Relaxed point defects in Ta5B6 (Cmmm)

Each is one defect in a periodic cell, named by the atoms that it adds and removes. Nearby atoms may have rearranged, and its site needn't be the most stable one. Unless it was free, the lattice is the bulk crystal's, which may come from another functional.

S in place of one Ta atom (B54STa44), relaxed in r2SCAN:
99
Lattice="9.4261 0 0 0 0 -9.8632 -4.7131 11.3283 0" pbc="T T T"
B 0 10.38 -8.252
B 1.574 0.901 -8.216
B 4.713 0.88 -8.22
B 7.852 0.901 -8.216
B 0 1.869 -8.218
B 3.15 1.862 -8.216
B 6.276 1.862 -8.216
Ta 0 4.388 -8.208
Ta 3.143 4.414 -8.215
Ta 6.283 4.414 -8.215
Ta -1.567 6.945 -8.225
Ta 1.567 6.945 -8.225
Ta 4.713 6.938 -8.212
B -1.571 9.497 -8.202
B 1.571 9.497 -8.202
B 4.713 9.481 -8.204
B -3.139 10.444 -8.213
B 3.139 10.444 -8.213
Ta 0 0.018 -6.566
Ta 3.14 0.016 -6.564
Ta 6.286 0.016 -6.564
Ta 1.573 2.602 -6.575
Ta 4.713 2.603 -6.576
Ta 7.853 2.602 -6.575
B -1.571 5.156 -6.581
B 1.571 5.156 -6.581
B 4.713 5.155 -6.571
B 0 6.209 -6.576
B 3.148 6.201 -6.572
B 6.278 6.201 -6.572
Ta -3.142 8.751 -6.572
Ta 3.142 8.751 -6.572
Ta 0 8.768 -6.529
B 1.573 0.916 -4.932
B 4.713 0.92 -4.932
B 7.853 0.916 -4.932
B 0 1.886 -4.932
B 3.143 1.887 -4.932
B 6.284 1.887 -4.932
Ta 0 4.416 -4.932
Ta 3.141 4.418 -4.932
Ta 6.285 4.418 -4.932
Ta -1.572 6.937 -4.932
Ta 1.572 6.937 -4.932
Ta 4.713 6.943 -4.932
B -1.583 9.485 -4.932
B 1.583 9.485 -4.932
B 4.713 9.471 -4.932
B -3.148 10.447 -4.932
B 3.148 10.447 -4.932
B 0 10.457 -4.932
Ta 0 0.018 -3.297
Ta 3.14 0.016 -3.299
Ta 6.286 0.016 -3.299
Ta 1.573 2.602 -3.288
Ta 4.713 2.603 -3.288
Ta 7.853 2.602 -3.288
B -1.571 5.156 -3.282
B 1.571 5.156 -3.282
B 4.713 5.155 -3.292
B 0 6.209 -3.287
B 3.148 6.201 -3.291
B 6.278 6.201 -3.291
Ta -3.142 8.751 -3.291
Ta 0 8.768 -3.334
Ta 3.142 8.751 -3.291
Ta 0 4.388 -1.656
Ta 4.713 6.938 -1.651
B -1.571 9.497 -1.661
B 1.571 9.497 -1.661
B 4.713 9.481 -1.66
B -3.139 10.444 -1.65
B 3.139 10.444 -1.65
B 1.574 0.901 -1.647
B 4.713 0.88 -1.644
B 7.852 0.901 -1.647
B 0 1.869 -1.645
B 3.15 1.862 -1.648
B 6.276 1.862 -1.648
Ta 3.143 4.414 -1.648
Ta 6.283 4.414 -1.648
Ta -1.567 6.945 -1.638
Ta 1.567 6.945 -1.638
B 0 10.38 -1.611
Ta 0 0.009 0
Ta 1.577 2.58 0
Ta 4.713 2.588 0
Ta 7.849 2.58 0
B -1.586 5.111 0
B 1.586 5.111 0
B 4.713 5.151 0
B 0 6.003 0
B 3.145 6.213 0
B 6.281 6.213 0
S 0 7.943 0
Ta -3.17 8.759 0
Ta 3.17 8.759 0
Ta -1.552 11.302 0
Ta 1.552 11.302 0

S in place of one B atom (B53STa45), relaxed in r2SCAN:
99
Lattice="9.4261 0 0 0 0 -9.8632 -4.7131 11.3283 0" pbc="T T T"
B 1.57 0.896 -8.217
B 4.713 0.897 -8.216
B 7.856 0.896 -8.217
B 0 1.867 -8.221
B 3.142 1.867 -8.217
B 6.285 1.867 -8.217
Ta 0 4.409 -8.223
Ta 3.156 4.388 -8.202
Ta 6.271 4.388 -8.202
Ta -1.611 6.939 -8.186
Ta 1.611 6.939 -8.186
Ta 4.713 6.925 -8.211
B -1.575 9.469 -8.215
B 1.575 9.469 -8.215
B 4.713 9.466 -8.217
B -3.144 10.436 -8.219
B 0 10.444 -8.208
B 3.144 10.436 -8.219
Ta 0 0.006 -6.574
Ta 3.14 0.001 -6.571
Ta 6.286 0.001 -6.571
Ta 1.569 2.592 -6.575
Ta 4.713 2.582 -6.572
Ta 7.857 2.592 -6.575
B -1.575 5.139 -6.57
B 1.575 5.139 -6.57
B 4.713 5.144 -6.563
B 0 6.191 -6.564
B 3.154 6.181 -6.563
B 6.272 6.181 -6.563
Ta -3.145 8.742 -6.574
Ta 0 8.743 -6.571
Ta 3.145 8.742 -6.574
B 1.57 0.9 -4.932
B 4.713 0.894 -4.932
B 7.856 0.9 -4.932
B 0 1.867 -4.932
B 3.14 1.864 -4.932
B 6.286 1.864 -4.932
Ta 0 4.405 -4.932
Ta 3.14 4.398 -4.932
Ta 6.286 4.398 -4.932
Ta -1.572 6.927 -4.932
Ta 1.572 6.927 -4.932
Ta 4.713 6.934 -4.932
B -1.572 9.467 -4.932
B 1.572 9.467 -4.932
B 4.713 9.473 -4.932
B -3.143 10.436 -4.932
B 0 10.432 -4.932
B 3.143 10.436 -4.932
Ta 0 0.006 -3.289
Ta 3.14 0.001 -3.292
Ta 6.286 0.001 -3.292
Ta 1.569 2.592 -3.288
Ta 4.713 2.582 -3.292
Ta 7.857 2.592 -3.288
B -1.575 5.139 -3.293
B 1.575 5.139 -3.293
B 4.713 5.144 -3.3
B 0 6.191 -3.3
B 3.154 6.181 -3.3
B 6.272 6.181 -3.3
Ta -3.145 8.742 -3.289
Ta 0 8.743 -3.293
Ta 3.145 8.742 -3.289
Ta 3.156 4.388 -1.661
Ta 6.271 4.388 -1.661
Ta -1.611 6.939 -1.678
Ta 1.611 6.939 -1.678
Ta 4.713 6.925 -1.652
B 0 10.444 -1.655
B 1.57 0.896 -1.646
B 4.713 0.897 -1.647
B 7.856 0.896 -1.646
B 0 1.867 -1.642
B 3.142 1.867 -1.647
B 6.285 1.867 -1.647
Ta 0 4.409 -1.64
B -1.575 9.469 -1.648
B 1.575 9.469 -1.648
B 4.713 9.466 -1.646
B -3.144 10.436 -1.645
B 3.144 10.436 -1.645
Ta 3.14 0.005 0
Ta 6.286 0.005 0
Ta 1.574 2.581 0
Ta 4.713 2.582 0
Ta 7.853 2.581 0
B -1.72 5.006 0
B 1.72 5.006 0
B 4.713 5.128 0
B 3.162 6.176 0
B 6.264 6.176 0
S 0 6.303 0
Ta -3.149 8.743 0
Ta 3.149 8.743 0
Ta 0 8.804 0
Ta 4.713 11.325 0
